Relaxed point defects in K2HgSiTe4 (I-42m)

Each is one defect in a periodic cell, named by the atoms that it adds and removes. Nearby atoms may have rearranged, and its site needn't be the most stable one. Unless it was free, the lattice is the bulk crystal's, which may come from another functional.

Si in place of one Te atom (Hg6K12Si7Te23, charge -2), loosely relaxed in r2SCAN+rVV10:
48
Lattice="-8.4915 -8.4915 0 -8.4915 8.4915 0 -4.2458 4.2458 -10.8199" pbc="T T T"
K -8.297 4.239 -10.771
Si -8.504 8.477 -10.77
K -12.772 8.645 -10.806
Hg -12.637 -3.384 -10.571
Te -9.947 1.416 -9.4
Te -18.448 1.649 -9.396
Te -15.542 7.088 -9.271
Te -7.103 7.097 -9.072
Te -11.283 5.631 -8.855
Te -14.1 2.752 -8.78
Si -11.084 -3.377 -8.597
Te -5.786 2.692 -8.583
K -12.536 -0.228 -7.324
Hg -8.619 -0.001 -7.264
Si -4.205 4.144 -7.259
Si -12.681 4.213 -7.263
Hg -17.163 0.249 -7.219
K -16.9 4.089 -7.159
K -8.53 4.243 -7.181
K -12.565 8.547 -7.228
Te -14.143 5.72 -5.809
Te -5.715 5.657 -5.718
Te -11.325 2.78 -5.629
Te -2.824 2.816 -5.48
Te -9.92 -1.555 -5.222
Te -7.074 1.362 -5.249
Te -15.518 1.391 -5.124
Te -9.881 7.073 -5.137
K -12.782 -0.187 -3.654
Si -8.499 -0.057 -3.675
Hg -12.825 4.326 -3.674
K -8.481 -4.253 -3.602
K -4.296 -0.007 -3.597
K -8.339 4.251 -3.609
Hg -4.402 4.29 -3.58
Si -16.935 -0.039 -3.537
Te -9.984 1.446 -2.201
Te -1.465 1.456 -2.105
Te -7.104 -1.433 -1.991
Te -7.074 7.072 -1.967
Te -14.157 2.803 -1.64
Te -11.307 5.658 -1.638
Te -11.31 -2.853 -1.538
Te -5.69 2.742 -1.488
K -8.538 -4.223 -0.051
Hg -8.671 0.101 -0.06
Si -12.716 4.218 -0.072
K -12.703 0.081 -0.034

Si in place of one Te atom (Hg6K12Si7Te23, charge -1, atomic moments summing to 0.4 μB), relaxed in r2SCAN+rVV10:
48
Lattice="-8.4915 -8.4915 0 -8.4915 8.4915 0 -4.2458 4.2458 -10.8199" pbc="T T T"
Si -16.955 -0.01 -10.792
K -8.304 4.226 -10.785
K -12.775 8.595 -10.807
Hg -12.665 -3.426 -10.634
Te -9.939 1.416 -9.387
Te -18.412 1.468 -9.309
Te -15.562 7.069 -9.248
Te -15.562 -1.393 -9.146
Te -14.117 2.77 -8.797
Te -11.275 5.624 -8.818
Te -5.73 2.692 -8.663
Si -11.211 -3.075 -8.617
K -12.593 -0.094 -7.271
Hg -8.605 0.004 -7.262
Si -12.697 4.204 -7.253
Si -4.216 4.176 -7.301
K -16.961 4.14 -7.203
K -8.492 4.199 -7.197
K -12.623 8.507 -7.216
Hg -8.606 8.599 -7.165
Te -14.166 5.689 -5.793
Te -5.674 5.668 -5.746
Te -11.332 2.797 -5.614
Te -2.828 2.813 -5.534
Te -9.908 -1.503 -5.182
Te -7.069 1.357 -5.243
Te -15.521 1.367 -5.131
Te -9.884 7.026 -5.128
Si -8.487 -0.036 -3.653
Hg -12.828 4.321 -3.658
K -8.454 -4.256 -3.625
K -12.784 -0.149 -3.618
K -4.298 -0.03 -3.607
K -8.335 4.251 -3.602
Hg -4.363 4.294 -3.615
Si -8.451 8.434 -3.545
Te -9.961 1.44 -2.175
Te -1.478 1.449 -2.158
Te -7.107 -1.413 -1.987
Te -7.094 7.088 -1.929
Te -14.16 2.798 -1.623
Te -11.309 5.636 -1.623
Te -11.311 -2.841 -1.55
Te -5.653 2.79 -1.49
Si -12.723 4.206 -0.058
K -8.509 -4.224 -0.049
K -12.758 0.04 -0.009
Hg -8.63 0.118 -0.034

Si in place of one Hg atom (Hg5K12Si7Te24, charge +2), relaxed in r2SCAN+rVV10:
48
Lattice="-8.4915 -8.4915 0 -8.4915 8.4915 0 -4.2458 4.2458 -10.8199" pbc="T T T"
K -12.779 0.157 -10.812
K -16.679 4.226 -10.811
Hg -12.809 4.321 -10.769
K -8.645 4.286 -10.818
K -12.713 8.192 -10.803
Si -8.463 -0.033 -10.728
Te -9.924 9.923 -9.405
Te -9.931 1.443 -9.28
Te -7.102 7.097 -9.252
Te -11.37 -2.904 -9.176
Te -5.597 2.884 -9.181
Te -15.572 7.08 -9.091
Te -14.125 2.803 -8.682
Te -11.288 5.634 -8.68
Si -4.24 4.236 -7.388
K -12.565 0.023 -7.219
K -8.516 4.081 -7.219
K -17 4.28 -7.228
K -12.764 8.504 -7.235
Hg -8.589 8.585 -7.236
Hg -8.586 0.1 -7.134
Si -12.72 4.231 -7.117
Te -5.703 5.7 -5.944
Te -2.863 2.856 -5.791
Te -14.192 5.706 -5.657
Te -11.328 2.838 -5.491
Te -9.904 -1.45 -5.111
Te -15.55 1.387 -5.106
Te -7.034 1.409 -5.113
Te -9.881 7.066 -5.102
Hg -4.392 4.384 -3.759
K -8.395 -4.239 -3.58
K -4.252 -0.094 -3.573
Si -16.951 -0.029 -3.572
K -12.751 0.004 -3.569
Si -8.464 -0.023 -3.566
K -8.489 4.259 -3.573
Hg -12.841 4.357 -3.537
Te -9.936 1.433 -2.099
Te -7.076 -1.419 -1.946
Te -1.331 1.329 -1.793
Te -11.304 -2.87 -1.7
Te -15.613 -1.368 -1.71
Te -5.622 2.814 -1.701
Te -14.13 2.794 -1.468
Te -11.277 5.632 -1.459
Si -4.226 4.224 -0.11
Si -8.495 8.495 -0.052

Si in place of one Hg atom (Hg5K12Si7Te24, charge +1, atomic moments summing to 0.6 μB), loosely relaxed in r2SCAN+rVV10:
48
Lattice="-8.4915 -8.4915 0 -8.4915 8.4915 0 -4.2458 4.2458 -10.8199" pbc="T T T"
K -12.771 0.083 -10.813
K -16.751 4.237 -10.809
Hg -12.811 4.333 -10.783
K -8.571 4.28 -10.817
K -12.725 8.26 -10.804
Si -16.958 8.464 -10.772
Te -9.922 9.92 -9.38
Te -9.926 1.444 -9.301
Te -7.092 7.087 -9.217
Te -5.615 2.847 -9.051
Te -15.577 7.088 -9.124
Te -11.322 -2.871 -9.042
Te -14.13 2.8 -8.718
Te -11.28 5.637 -8.709
Si -12.716 -4.26 -7.354
K -12.601 0.017 -7.219
Hg -8.583 0.098 -7.155
K -8.5 4.105 -7.218
Si -12.721 4.229 -7.151
K -17.002 4.259 -7.23
K -12.745 8.508 -7.23
Hg -8.593 8.582 -7.214
Te -14.184 -2.797 -5.879
Te -2.845 2.844 -5.731
Te -14.191 5.703 -5.686
Te -11.33 2.84 -5.524
Te -9.901 -1.453 -5.131
Te -15.549 1.383 -5.099
Te -7.032 1.409 -5.129
Te -9.881 7.057 -5.103
Hg -4.366 4.359 -3.723
K -8.425 -4.25 -3.596
K -4.244 -0.071 -3.589
K -12.759 -0.031 -3.589
Si -8.467 -0.022 -3.582
K -8.463 4.261 -3.591
Hg -12.843 4.35 -3.554
Si -8.473 8.468 -3.552
Te -9.936 1.439 -2.111
Te -7.079 -1.416 -1.953
Te -1.397 1.386 -1.911
Te -7.109 7.106 -1.785
Te -11.3 -2.863 -1.652
Te -5.628 2.809 -1.654
Te -14.138 2.791 -1.505
Te -11.279 5.641 -1.501
Si -4.219 4.218 -0.069
Si -8.515 -8.457 -0.033
